Relaxed crystal structures

Sr4Sn11ReO16 (P1), relaxed in r2SCAN:
{"group": "P1", "cell": {"a": 12.031, "b": 7.383, "c": 7.784, "alpha": 121.07, "beta": 89.93, "gamma": 90.01}, "sites": [["Sr", "1a", 0.125, 0.3333, 0.6667], ["Sr", "1a", 0.3456, 0.6735, 0.4278], ["Sr", "1a", 0.6285, 0.3367, 0.7216], ["Sr", "1a", 0.9071, 0.676, 0.4292], ["Re", "1a", 0.1267, 0.3236, 0.1068], ["Sn", "1a", 0.1263, 0.9029, 0.8441], ["Sn", "1a", 0.127, 0.8164, 0.2157], ["Sn", "1a", 0.3763, 0.1723, 0.4107], ["Sn", "1a", 0.3762, 0.6698, 0.8947], ["Sn", "1a", 0.3828, 0.1661, 0.8657], ["Sn", "1a", 0.6229, 0.3236, 0.1775], ["Sn", "1a", 0.6239, 0.8029, 0.7], ["Sn", "1a", 0.624, 0.8418, 0.2579], ["Sn", "1a", 0.8744, 0.1629, 0.4066], ["Sn", "1a", 0.874, 0.6719, 0.8897], ["Sn", "1a", 0.8681, 0.1718, 0.8749], ["O", "1a", 0.1276, 0.6197, 0.3353], ["O", "1a", 0.3403, 0.3428, 0.7326], ["O", "1a", -0.0265, 0.3715, 0.1068], ["O", "1a", 0.2456, 0.6727, 0.714], ["O", "1a", 0.0042, -0.0144, 0.4231], ["O", "1a", 0.2803, 0.3654, 0.1055], ["O", "1a", 0.0072, 0.6711, 0.7128], ["O", "1a", 0.2497, -0.0152, 0.4215], ["O", "1a", 0.6128, 0.6511, 0.3859], ["O", "1a", 0.9049, 0.3419, 0.7312], ["O", "1a", 0.5097, 0.3724, 0.0048], ["O", "1a", 0.7541, 0.6004, 0.6703], ["O", "1a", 0.5025, 0.0271, 0.4727], ["O", "1a", 0.7428, 0.3823, 0.0206], ["O", "1a", 0.4996, 0.596, 0.6819], ["O", "1a", 0.7521, 0.0068, 0.4663]]}

Sr4Sn11TcO16 (Pm), relaxed in r2SCAN:
{"group": "Pm", "cell": {"a": 7.362, "b": 12.113, "c": 7.553, "beta": 118.27}, "sites": [["Sr", "1a", 0, 0, 0], ["Sr", "1b", 0.0727, 0.5, 0.0606], ["Sr", "2c", 0.6415, 0.2738, 0.2828], ["Sn", "1a", 0.4861, 0, 0.0115], ["Sn", "1a", 0.5337, 0, 0.5331], ["Sn", "1a", 0.9764, 0, 0.4595], ["Sn", "1b", 0.0007, 0.5, 0.4957], ["Sn", "1b", 0.4389, 0.5, 0.8733], ["Sn", "2c", 0.1491, 0.2467, 0.305], ["Sn", "2c", 0.1549, 0.2484, 0.8215], ["Sn", "2c", 0.675, 0.2457, 0.8233], ["Tc", "1b", 0.6238, 0.5, 0.5904], ["O", "1a", 0.653, 0, 0.329], ["O", "1b", 0.6816, 0.5, 0.3678], ["O", "2c", 0.3069, 0.1275, 0.0366], ["O", "2c", 0.3451, 0.3806, 0.0025], ["O", "2c", 0.6473, 0.3377, 0.5883], ["O", "2c", 0.7556, 0.1143, 0.7067], ["O", "2c", 0.931, 0.1256, 0.248], ["O", "2c", 0.9596, 0.3785, 0.293], ["O", "2c", 0.9957, 0.2841, 0.9851]]}

Sr3HfSn12O16 (P1), relaxed in r2SCAN:
{"group": "P1", "cell": {"a": 11.574, "b": 7.751, "c": 7.476, "alpha": 116.23, "beta": 89.39, "gamma": 88.94}, "sites": [["Hf", "1a", 0.1788, 0.4766, 0.8001], ["Sr", "1a", 0.3745, 0.6269, 0.3457], ["Sr", "1a", 0.6199, 0.343, 0.6524], ["Sr", "1a", 0.8642, 0.6966, 0.3207], ["Sn", "1a", 0.1182, 0.338, 0.1653], ["Sn", "1a", 0.1136, 0.8143, 0.6551], ["Sn", "1a", 0.125, 0.8303, 0.1948], ["Sn", "1a", 0.3483, 0.1414, 0.3346], ["Sn", "1a", 0.3814, 0.7435, 0.8943], ["Sn", "1a", 0.377, 0.1736, 0.8368], ["Sn", "1a", 0.6303, 0.3713, 0.1667], ["Sn", "1a", 0.6237, 0.8253, 0.6536], ["Sn", "1a", 0.6103, 0.879, 0.1977], ["Sn", "1a", 0.8776, 0.1679, 0.344], ["Sn", "1a", 0.8735, 0.6325, 0.8143], ["Sn", "1a", 0.8889, 0.2027, 0.8401], ["O", "1a", 0.0919, 0.6439, 0.3368], ["O", "1a", 0.29, 0.2774, 0.638], ["O", "1a", 0.0366, 0.382, -0.07], ["O", "1a", 0.2559, 0.6495, 0.6566], ["O", "1a", -0.0059, -0.0132, 0.3849], ["O", "1a", 0.2581, 0.3994, 0.029], ["O", "1a", 0.039, 0.5763, 0.6809], ["O", "1a", 0.2696, -0.089, 0.3568], ["O", "1a", 0.5987, 0.6827, 0.3315], ["O", "1a", 0.8456, 0.3333, 0.6553], ["O", "1a", 0.5127, 0.3668, -0.0421], ["O", "1a", 0.7718, 0.6462, 0.5929], ["O", "1a", 0.5031, 0.0727, 0.4241], ["O", "1a", 0.7728, 0.4212, 0.0333], ["O", "1a", 0.5059, 0.6254, 0.6541], ["O", "1a", 0.7496, -0.0036, 0.3765]]}

Sr4RhSn11O16 (P1), relaxed in r2SCAN:
{"group": "P1", "cell": {"a": 12.143, "b": 7.393, "c": 7.8, "alpha": 124.26, "beta": 89.93, "gamma": 90.18}, "sites": [["Sr", "1a", 0.125, 0.3333, 0.6667], ["Sr", "1a", 0.3683, 0.6392, 0.3978], ["Sr", "1a", 0.6277, 0.3347, 0.7298], ["Sr", "1a", 0.8739, 0.6466, 0.4002], ["Rh", "1a", 0.1274, 0.2953, 0.0824], ["Sn", "1a", 0.1264, 0.8452, 0.7106], ["Sn", "1a", 0.124, 0.7775, 0.2137], ["Sn", "1a", 0.3755, 0.1604, 0.4022], ["Sn", "1a", 0.3722, 0.6772, 0.8903], ["Sn", "1a", 0.3833, 0.1489, 0.8491], ["Sn", "1a", 0.6229, 0.3017, 0.1738], ["Sn", "1a", 0.6229, 0.8009, 0.7122], ["Sn", "1a", 0.6218, 0.8198, 0.2473], ["Sn", "1a", 0.8748, 0.1463, 0.3978], ["Sn", "1a", 0.8781, 0.6785, 0.8805], ["Sn", "1a", 0.8694, 0.1621, 0.8653], ["O", "1a", 0.1372, 0.6376, 0.3795], ["O", "1a", 0.342, 0.3411, 0.7369], ["O", "1a", -0.0285, 0.357, 0.1041], ["O", "1a", 0.2481, 0.6428, 0.6883], ["O", "1a", -0.0004, -0.0357, 0.4192], ["O", "1a", 0.2846, 0.3297, 0.0972], ["O", "1a", 0.0019, 0.6408, 0.6762], ["O", "1a", 0.244, -0.014, 0.4162], ["O", "1a", 0.6149, 0.6466, 0.3913], ["O", "1a", 0.9036, 0.3402, 0.7331], ["O", "1a", 0.508, 0.366, 0.0177], ["O", "1a", 0.7504, 0.589, 0.6662], ["O", "1a", 0.5002, 0.0129, 0.4632], ["O", "1a", 0.7448, 0.3798, 0.0372], ["O", "1a", 0.5004, 0.5864, 0.6786], ["O", "1a", 0.7488, -0.0012, 0.4578]]}

KSr3Sn11ReO16 (P1), relaxed in r2SCAN:
{"group": "P1", "cell": {"a": 12.145, "b": 7.55, "c": 7.452, "alpha": 118.61, "beta": 90.64, "gamma": 89.27}, "sites": [["Sr", "1a", 0.125, 0.3333, 0.6667], ["Sr", "1a", 0.3812, 0.6654, 0.4011], ["K", "1a", 0.6213, 0.3407, 0.738], ["Sr", "1a", 0.8591, 0.6373, 0.4015], ["Re", "1a", 0.1177, 0.4015, 0.1653], ["Sn", "1a", 0.1173, 0.8265, 0.7069], ["Sn", "1a", 0.1237, 0.858, 0.2137], ["Sn", "1a", 0.378, 0.1497, 0.4069], ["Sn", "1a", 0.3664, 0.6489, 0.8731], ["Sn", "1a", 0.3842, 0.172, 0.8976], ["Sn", "1a", 0.6195, 0.3369, 0.2288], ["Sn", "1a", 0.6219, 0.8086, 0.7268], ["Sn", "1a", 0.6267, 0.8455, 0.2655], ["Sn", "1a", 0.8644, 0.1642, 0.4177], ["Sn", "1a", 0.8783, 0.644, 0.8875], ["Sn", "1a", 0.8547, 0.154, 0.8896], ["O", "1a", 0.1017, 0.6782, 0.3666], ["O", "1a", 0.3472, 0.3284, 0.7325], ["O", "1a", -0.0232, 0.3316, 0.12], ["O", "1a", 0.246, 0.6269, 0.6584], ["O", "1a", 0.0139, 0.0413, 0.4295], ["O", "1a", 0.2624, 0.3689, 0.1183], ["O", "1a", -0.0026, 0.6172, 0.6731], ["O", "1a", 0.2513, -0.0235, 0.4242], ["O", "1a", 0.6266, 0.6562, 0.4015], ["O", "1a", 0.8912, 0.325, 0.7438], ["O", "1a", 0.4924, 0.3931, 0.0736], ["O", "1a", 0.754, 0.6147, 0.6863], ["O", "1a", 0.4953, -0.0157, 0.4667], ["O", "1a", 0.748, 0.3783, 0.0714], ["O", "1a", 0.4896, 0.6149, 0.6724], ["O", "1a", 0.7628, -0.0296, 0.4624]]}

Sr4Sn11TaO16 (P1), relaxed in r2SCAN:
{"group": "P1", "cell": {"a": 12.041, "b": 7.251, "c": 7.849, "alpha": 121.2, "beta": 89.43, "gamma": 90.56}, "sites": [["Sr", "1a", 0.125, 0.3333, 0.6667], ["Sr", "1a", 0.3628, 0.6757, 0.3884], ["Sr", "1a", 0.6333, 0.3403, 0.7414], ["Sr", "1a", 0.8862, 0.6652, 0.3954], ["Ta", "1a", 0.1292, 0.3402, 0.1761], ["Sn", "1a", 0.1286, 0.8449, 0.7063], ["Sn", "1a", 0.1275, 0.9011, 0.1881], ["Sn", "1a", 0.3803, 0.1998, 0.429], ["Sn", "1a", 0.3699, 0.6806, 0.8934], ["Sn", "1a", 0.3851, 0.1559, 0.862], ["Sn", "1a", 0.6191, 0.3166, 0.1906], ["Sn", "1a", 0.622, 0.8052, 0.707], ["Sn", "1a", 0.6217, 0.8426, 0.2632], ["Sn", "1a", 0.8727, 0.1705, 0.4163], ["Sn", "1a", 0.8788, 0.6824, 0.8788], ["Sn", "1a", 0.8658, 0.1692, 0.8847], ["O", "1a", 0.1337, 0.623, 0.3894], ["O", "1a", 0.3383, 0.3444, 0.7451], ["O", "1a", 0.5982, 0.6498, 0.3956], ["O", "1a", 0.8957, 0.341, 0.7401], ["O", "1a", -0.0179, 0.3514, 0.0993], ["O", "1a", 0.0008, 0.638, 0.6732], ["O", "1a", 0.0035, -0.0153, 0.4139], ["O", "1a", 0.2783, 0.3364, 0.1004], ["O", "1a", 0.256, 0.6453, 0.6803], ["O", "1a", 0.251, -0.0063, 0.4098], ["O", "1a", 0.5084, 0.3717, 0.0193], ["O", "1a", 0.5075, 0.5913, 0.7057], ["O", "1a", 0.5023, 0.0336, 0.4799], ["O", "1a", 0.7496, 0.3969, 0.0619], ["O", "1a", 0.7526, 0.6017, 0.6682], ["O", "1a", 0.7528, -0.0089, 0.4637]]}

Sr4Sn11NbO16 (P1), relaxed in r2SCAN:
{"group": "P1", "cell": {"a": 12.047, "b": 7.249, "c": 7.854, "alpha": 121.09, "beta": 90.66, "gamma": 89.38}, "sites": [["Sr", "1a", 0.125, 0.3333, 0.6667], ["Sr", "1a", 0.3639, 0.6637, 0.3915], ["Sr", "1a", 0.6158, 0.3401, 0.7381], ["Sr", "1a", 0.8877, 0.6755, 0.385], ["Nb", "1a", 0.1205, 0.3412, 0.171], ["Sn", "1a", 0.1214, 0.8407, 0.6989], ["Sn", "1a", 0.1223, 0.9046, 0.1898], ["Sn", "1a", 0.3772, 0.1694, 0.4135], ["Sn", "1a", 0.3718, 0.6819, 0.8738], ["Sn", "1a", 0.3846, 0.1703, 0.8839], ["Sn", "1a", 0.6314, 0.3172, 0.1884], ["Sn", "1a", 0.6283, 0.8052, 0.7029], ["Sn", "1a", 0.6287, 0.8427, 0.2603], ["Sn", "1a", 0.8694, 0.2015, 0.428], ["Sn", "1a", 0.8799, 0.6803, 0.8901], ["Sn", "1a", 0.8643, 0.1557, 0.8594], ["O", "1a", 0.1155, 0.6265, 0.3865], ["O", "1a", 0.3572, 0.3404, 0.7365], ["O", "1a", -0.0293, 0.337, 0.0976], ["O", "1a", 0.2489, 0.6342, 0.6686], ["O", "1a", -0.0014, -0.0047, 0.4101], ["O", "1a", 0.2675, 0.3549, 0.0938], ["O", "1a", -0.0062, 0.6429, 0.6763], ["O", "1a", 0.2465, -0.0144, 0.4148], ["O", "1a", 0.6538, 0.6497, 0.3924], ["O", "1a", 0.9117, 0.3446, 0.7431], ["O", "1a", 0.5002, 0.3984, 0.0618], ["O", "1a", 0.742, 0.5909, 0.7036], ["O", "1a", 0.4972, -0.0115, 0.4591], ["O", "1a", 0.7406, 0.3708, 0.0148], ["O", "1a", 0.4972, 0.6024, 0.6627], ["O", "1a", 0.7472, 0.0354, 0.4781]]}

Sr3AgSn12O16 (P1), relaxed in r2SCAN:
{"group": "P1", "cell": {"a": 11.862, "b": 7.623, "c": 7.816, "alpha": 121.84, "beta": 90.34, "gamma": 90.59}, "sites": [["Ag", "1a", 0.1095, 0.4962, 0.8261], ["Sr", "1a", 0.3809, 0.6698, 0.3116], ["Sr", "1a", 0.624, 0.3214, 0.6751], ["Sr", "1a", 0.8656, 0.6657, 0.3237], ["Sn", "1a", 0.1313, 0.3386, 0.1632], ["Sn", "1a", 0.1207, 0.8183, 0.6612], ["Sn", "1a", 0.1278, 0.8368, 0.2125], ["Sn", "1a", 0.3767, 0.1705, 0.3506], ["Sn", "1a", 0.3706, 0.664, 0.8095], ["Sn", "1a", 0.3679, 0.1869, 0.8191], ["Sn", "1a", 0.6274, 0.3319, 0.1442], ["Sn", "1a", 0.6203, 0.8097, 0.6484], ["Sn", "1a", 0.6316, 0.8413, 0.1874], ["Sn", "1a", 0.8882, 0.1678, 0.3609], ["Sn", "1a", 0.8722, 0.671, 0.8089], ["Sn", "1a", 0.8855, 0.1921, 0.8304], ["O", "1a", 0.1512, 0.6638, 0.3509], ["O", "1a", 0.3977, 0.3446, 0.6677], ["O", "1a", -0.0019, 0.4114, 0.0402], ["O", "1a", 0.2216, 0.5916, 0.6479], ["O", "1a", -0.0105, -0.0403, 0.3815], ["O", "1a", 0.2523, 0.3964, 0.0066], ["O", "1a", -0.0282, 0.651, 0.5857], ["O", "1a", 0.2644, -0.0128, 0.3844], ["O", "1a", 0.6397, 0.6633, 0.3316], ["O", "1a", 0.8995, 0.3513, 0.6782], ["O", "1a", 0.499, 0.3854, 0.0012], ["O", "1a", 0.7275, 0.588, 0.6297], ["O", "1a", 0.5032, -0.0028, 0.3813], ["O", "1a", 0.7491, 0.3793, -0.0203], ["O", "1a", 0.4744, 0.6363, 0.5837], ["O", "1a", 0.75, 0.0269, 0.4061]]}

Sr4Sn11MoO16 (P1), relaxed in r2SCAN:
{"group": "P1", "cell": {"a": 11.932, "b": 7.261, "c": 7.633, "alpha": 115.72, "beta": 89.06, "gamma": 91.47}, "sites": [["Sr", "1a", 0.125, 0.3333, 0.6667], ["Sr", "1a", 0.3658, 0.7206, 0.3818], ["Sr", "1a", 0.6288, 0.3415, 0.6852], ["Sr", "1a", 0.8843, 0.7072, 0.3727], ["Mo", "1a", 0.1289, 0.3947, 0.1664], ["Sn", "1a", 0.1225, 0.8299, 0.6784], ["Sn", "1a", 0.1237, 0.9951, 0.1901], ["Sn", "1a", 0.3781, 0.2275, 0.4103], ["Sn", "1a", 0.372, 0.6709, 0.8606], ["Sn", "1a", 0.3849, 0.1926, 0.8899], ["Sn", "1a", 0.6249, 0.3707, 0.1996], ["Sn", "1a", 0.6225, 0.8319, 0.6689], ["Sn", "1a", 0.6177, 0.8823, 0.2235], ["Sn", "1a", 0.8699, 0.2114, 0.3996], ["Sn", "1a", 0.8673, 0.6721, 0.8534], ["Sn", "1a", 0.8652, 0.2009, 0.8975], ["O", "1a", 0.1007, 0.6476, 0.3682], ["O", "1a", 0.3455, 0.3454, 0.72], ["O", "1a", 0.0197, 0.3603, -0.0243], ["O", "1a", 0.2583, 0.6464, 0.643], ["O", "1a", 0.0024, 0.0444, 0.4174], ["O", "1a", 0.2813, 0.4108, 0.0996], ["O", "1a", 0.0038, 0.6173, 0.673], ["O", "1a", 0.2492, 0.0231, 0.3941], ["O", "1a", 0.5909, 0.6817, 0.3597], ["O", "1a", 0.8474, 0.3433, 0.7101], ["O", "1a", 0.5253, 0.3771, -0.0173], ["O", "1a", 0.757, 0.6435, 0.6282], ["O", "1a", 0.5008, 0.0491, 0.4454], ["O", "1a", 0.7709, 0.4421, 0.0877], ["O", "1a", 0.5077, 0.6155, 0.674], ["O", "1a", 0.7527, -0.0019, 0.4104]]}

Sr4Sn11MoO16 (P1), relaxed in r2SCANh:
{"group": "P1", "cell": {"a": 11.904, "b": 7.265, "c": 7.627, "alpha": 115.89, "beta": 89.04, "gamma": 91.47}, "sites": [["Sr", "1a", 0.125, 0.3333, 0.6667], ["Sr", "1a", 0.3645, 0.7223, 0.3762], ["Sr", "1a", 0.6275, 0.3429, 0.6836], ["Sr", "1a", 0.8835, 0.7101, 0.3665], ["Mo", "1a", 0.1271, 0.3952, 0.1653], ["Sn", "1a", 0.122, 0.829, 0.6757], ["Sn", "1a", 0.1229, 0.996, 0.1887], ["Sn", "1a", 0.3775, 0.2288, 0.4066], ["Sn", "1a", 0.3723, 0.6728, 0.8565], ["Sn", "1a", 0.3833, 0.1963, 0.8868], ["Sn", "1a", 0.624, 0.3739, 0.1973], ["Sn", "1a", 0.6227, 0.8332, 0.6659], ["Sn", "1a", 0.6172, 0.8837, 0.2206], ["Sn", "1a", 0.8694, 0.2143, 0.3974], ["Sn", "1a", 0.8671, 0.6734, 0.8497], ["Sn", "1a", 0.8641, 0.2037, 0.8933], ["O", "1a", 0.0997, 0.6492, 0.3674], ["O", "1a", 0.3465, 0.348, 0.7157], ["O", "1a", 0.0176, 0.3632, -0.0247], ["O", "1a", 0.2591, 0.6495, 0.6405], ["O", "1a", 0.0014, 0.0477, 0.415], ["O", "1a", 0.2786, 0.4132, 0.093], ["O", "1a", 0.0054, 0.6169, 0.6742], ["O", "1a", 0.2488, 0.026, 0.3915], ["O", "1a", 0.5911, 0.6849, 0.3577], ["O", "1a", 0.8462, 0.346, 0.7068], ["O", "1a", 0.5235, 0.3797, -0.0179], ["O", "1a", 0.758, 0.6478, 0.6252], ["O", "1a", 0.5, 0.051, 0.4402], ["O", "1a", 0.7691, 0.4428, 0.0833], ["O", "1a", 0.5087, 0.6179, 0.6723], ["O", "1a", 0.7523, 0.0016, 0.4059]]}

Sr4Sn11IrO16 (P1), relaxed in r2SCAN:
{"group": "P1", "cell": {"a": 12.096, "b": 7.539, "c": 7.794, "alpha": 124.24, "beta": 89.29, "gamma": 91.02}, "sites": [["Sr", "1a", 0.125, 0.3333, 0.6667], ["Sr", "1a", 0.374, 0.5971, 0.3824], ["Sr", "1a", 0.6282, 0.3195, 0.7135], ["Sr", "1a", 0.8748, 0.6164, 0.378], ["Ir", "1a", 0.1293, 0.23, 0.0229], ["Sn", "1a", 0.1359, 0.8365, 0.7167], ["Sn", "1a", 0.1255, 0.7721, 0.2122], ["Sn", "1a", 0.3789, 0.1483, 0.3839], ["Sn", "1a", 0.3753, 0.6483, 0.887], ["Sn", "1a", 0.387, 0.1197, 0.8226], ["Sn", "1a", 0.6264, 0.2872, 0.1591], ["Sn", "1a", 0.6259, 0.7815, 0.7003], ["Sn", "1a", 0.6188, 0.8024, 0.2367], ["Sn", "1a", 0.8768, 0.113, 0.3754], ["Sn", "1a", 0.8808, 0.6541, 0.8582], ["Sn", "1a", 0.8696, 0.1422, 0.8422], ["O", "1a", 0.1713, 0.6912, 0.4122], ["O", "1a", 0.3475, 0.3159, 0.7196], ["O", "1a", -0.0222, 0.3247, 0.0809], ["O", "1a", 0.2503, 0.6286, 0.6966], ["O", "1a", -0.013, -0.0842, 0.3951], ["O", "1a", 0.285, 0.2867, 0.0741], ["O", "1a", 0.0059, 0.6319, 0.6575], ["O", "1a", 0.2212, 0.0398, 0.3763], ["O", "1a", 0.6142, 0.6284, 0.3775], ["O", "1a", 0.907, 0.3202, 0.7112], ["O", "1a", 0.5103, 0.3387, -0.0019], ["O", "1a", 0.7527, 0.5696, 0.6462], ["O", "1a", 0.4927, -0.0162, 0.4456], ["O", "1a", 0.7486, 0.3656, 0.0206], ["O", "1a", 0.5021, 0.5729, 0.6731], ["O", "1a", 0.7424, -0.0079, 0.4489]]}

Sr3ZrSn12O16 (P1), relaxed in r2SCAN:
{"group": "P1", "cell": {"a": 11.609, "b": 7.787, "c": 7.463, "alpha": 116.61, "beta": 89.33, "gamma": 89.29}, "sites": [["Zr", "1a", 0.1791, 0.4735, 0.7947], ["Sr", "1a", 0.3757, 0.627, 0.3429], ["Sr", "1a", 0.6211, 0.3382, 0.6531], ["Sr", "1a", 0.8635, 0.6965, 0.3214], ["Sn", "1a", 0.1159, 0.3423, 0.1678], ["Sn", "1a", 0.115, 0.8159, 0.6568], ["Sn", "1a", 0.1241, 0.8298, 0.1959], ["Sn", "1a", 0.3511, 0.1352, 0.333], ["Sn", "1a", 0.3815, 0.7369, 0.8883], ["Sn", "1a", 0.375, 0.1764, 0.8419], ["Sn", "1a", 0.6298, 0.3694, 0.1674], ["Sn", "1a", 0.6236, 0.8197, 0.6561], ["Sn", "1a", 0.6117, 0.8739, 0.1971], ["Sn", "1a", 0.8776, 0.1653, 0.3423], ["Sn", "1a", 0.8742, 0.6323, 0.8146], ["Sn", "1a", 0.888, 0.2019, 0.8386], ["O", "1a", 0.0894, 0.6469, 0.3384], ["O", "1a", 0.2956, 0.2785, 0.639], ["O", "1a", 0.034, 0.3823, -0.0665], ["O", "1a", 0.2572, 0.6492, 0.6494], ["O", "1a", -0.0058, -0.0115, 0.3864], ["O", "1a", 0.2571, 0.4023, 0.0335], ["O", "1a", 0.0382, 0.5796, 0.6795], ["O", "1a", 0.269, -0.0903, 0.3582], ["O", "1a", 0.5999, 0.6797, 0.3322], ["O", "1a", 0.8466, 0.3333, 0.6546], ["O", "1a", 0.5112, 0.3682, -0.0396], ["O", "1a", 0.7719, 0.6444, 0.5933], ["O", "1a", 0.5039, 0.0653, 0.4242], ["O", "1a", 0.7711, 0.4185, 0.0315], ["O", "1a", 0.5071, 0.6153, 0.6503], ["O", "1a", 0.7499, -0.0043, 0.3788]]}

Sr4Sn11WO16 (P1), relaxed in r2SCAN:
{"group": "P1", "cell": {"a": 11.93, "b": 7.258, "c": 7.578, "alpha": 115.26, "beta": 89.27, "gamma": 91.36}, "sites": [["Sr", "1a", 0.125, 0.3333, 0.6667], ["Sr", "1a", 0.3679, 0.7198, 0.3942], ["Sr", "1a", 0.631, 0.342, 0.6915], ["Sr", "1a", 0.8856, 0.7059, 0.3857], ["W", "1a", 0.1314, 0.3902, 0.1753], ["Sn", "1a", 0.1237, 0.8344, 0.6928], ["Sn", "1a", 0.125, 0.9957, 0.1925], ["Sn", "1a", 0.378, 0.2233, 0.417], ["Sn", "1a", 0.3729, 0.6671, 0.8714], ["Sn", "1a", 0.3878, 0.1898, 0.8988], ["Sn", "1a", 0.6266, 0.3712, 0.2096], ["Sn", "1a", 0.6229, 0.8322, 0.6791], ["Sn", "1a", 0.6186, 0.8835, 0.2327], ["Sn", "1a", 0.8707, 0.2069, 0.4049], ["Sn", "1a", 0.8688, 0.6699, 0.8641], ["Sn", "1a", 0.8666, 0.1995, 0.9085], ["O", "1a", 0.1036, 0.6403, 0.3725], ["O", "1a", 0.345, 0.3428, 0.7289], ["O", "1a", 0.0234, 0.3571, -0.016], ["O", "1a", 0.2581, 0.6478, 0.6552], ["O", "1a", 0.0036, 0.0398, 0.4219], ["O", "1a", 0.2824, 0.4076, 0.1107], ["O", "1a", 0.0023, 0.6222, 0.678], ["O", "1a", 0.2503, 0.0183, 0.4007], ["O", "1a", 0.5922, 0.6809, 0.3677], ["O", "1a", 0.8512, 0.3412, 0.7182], ["O", "1a", 0.5273, 0.3761, -0.0107], ["O", "1a", 0.7561, 0.6422, 0.6403], ["O", "1a", 0.5019, 0.0477, 0.4562], ["O", "1a", 0.7727, 0.4412, 0.096], ["O", "1a", 0.5067, 0.6161, 0.6815], ["O", "1a", 0.7538, -0.0043, 0.4212]]}

Sr4Sn11MoO16 (P1), relaxed in r2SCAN:
{"group": "P1", "cell": {"a": 12.08, "b": 7.44, "c": 7.68, "alpha": 122.32, "beta": 91.91, "gamma": 89.12}, "sites": [["Sr", "1a", 0.125, 0.3333, 0.6667], ["Sr", "1a", 0.3646, 0.6456, 0.3514], ["Sr", "1a", 0.6146, 0.3256, 0.6854], ["Sr", "1a", 0.8671, 0.6631, 0.3905], ["Mo", "1a", 0.1236, 0.3189, 0.1177], ["Sn", "1a", 0.1233, 0.8221, 0.6837], ["Sn", "1a", 0.1159, 0.8119, 0.2045], ["Sn", "1a", 0.3721, 0.1429, 0.355], ["Sn", "1a", 0.3796, 0.6629, 0.8418], ["Sn", "1a", 0.376, 0.1705, 0.843], ["Sn", "1a", 0.6256, 0.315, 0.1653], ["Sn", "1a", 0.6249, 0.806, 0.6804], ["Sn", "1a", 0.6245, 0.8166, 0.2094], ["Sn", "1a", 0.8733, 0.1571, 0.3871], ["Sn", "1a", 0.8768, 0.6648, 0.8624], ["Sn", "1a", 0.8653, 0.1661, 0.8583], ["O", "1a", 0.1401, 0.6398, 0.3524], ["O", "1a", 0.3912, 0.3282, 0.684], ["O", "1a", -0.0391, 0.3725, 0.1092], ["O", "1a", 0.2414, 0.6065, 0.6541], ["O", "1a", -0.0059, -0.0351, 0.4155], ["O", "1a", 0.2522, 0.3862, -0.0031], ["O", "1a", -0.0049, 0.6278, 0.6479], ["O", "1a", 0.24, 0.0061, 0.412], ["O", "1a", 0.649, 0.6492, 0.3611], ["O", "1a", 0.9078, 0.3361, 0.7187], ["O", "1a", 0.4899, 0.3925, 0.0487], ["O", "1a", 0.7435, 0.5857, 0.6564], ["O", "1a", 0.4907, -0.0391, 0.3982], ["O", "1a", 0.7294, 0.3588, -0.0202], ["O", "1a", 0.4921, 0.6058, 0.6153], ["O", "1a", 0.7408, 0.0205, 0.4401]]}
